Orthorhombic Na3LiPo4Se4S4 from first principles

This crystal was built from NaPoSe2 (I41/amd; itself a constructed crystal) by making a 1 + 1 superlattice of Se and S (110) planes (on the ordered crystal's own axes), then replacing 25% of the Na by Li in an ordered pattern.

VASP relaxed the cell in PBEsol, with PBE PAW potentials (Li_sv, Na_pv, S, Se, Po_d), a 520 eV cutoff, Gaussian smearing of 0.1 eV. That geometry also served for the hybrid HSE06 (VASP).

Computing times, on virtual CPUs of a shared Intel Xeon server
Method | k-points | One run
PBEsol (VASP) | 5×5×4 | 4.1 min on 4 CPUs
HSE06 (VASP) | 6×6×4 | 55 min on 16 CPUs
One run is the wall time to compute the 16-atom cell from scratch, at fixed geometry with those k-points, plus any analysis of its bands, orbitals and charges, which differs between methods. HSE06 (VASP) takes its exact exchange from every second k-point along each axis.

The formation energy's elemental references include the S8 molecule. Spin-orbit coupling splits the 6p bands of Po by 2 eV or more, so the gaps, masses and densities of states of a method without it are rough. HSE06 tends to make a metal's bands too wide and its moments too large, so a GGA is often nearer to measurement. The density of states is a broadened average over interpolated bands, and can be 20% or more from the value at the Fermi level itself. The k-mesh alone can make changes of about 3% in the density of states, so its trend here is hardly resolved.

data_Na3LiPo4Se4S4
_symmetry_space_group_name_H-M 'C222'
_symmetry_Int_Tables_number 21
_cell_length_a 8.272
_cell_length_b 11.479
_cell_length_c 8.255
_cell_angle_alpha 90
_cell_angle_beta 90
_cell_angle_gamma 90
loop_
_atom_site_label
_atom_site_fract_x
_atom_site_fract_y
_atom_site_fract_z
Li1 0 0.5 0
Na1 0 0 0.5
Na2 0.25 0.25 0.2494
S1 0.2427 0.5119 0.2423
Se1 0 0.2477 0
Se2 0 0.2546 0.5
Po1 0.25 0.75 0.2478
Po2 0 0 0
Po3 0 0.5 0.5

At 0 K, the machine-learned potential PET-MAD-S 1.6 finds no imaginary vibration at the zone centre.

Property | Method and value
Formation energy (eV/atom) | PBEsol gives −0.518
Volume per atom (Å³) | PBEsol gives 24.50
Density of states within 0.4 eV of E_F (states/eV per atom) | PBEsol gives 0.23, HSE06 gives 0.18

It has no band gap in PBEsol. It has none in HSE06 either.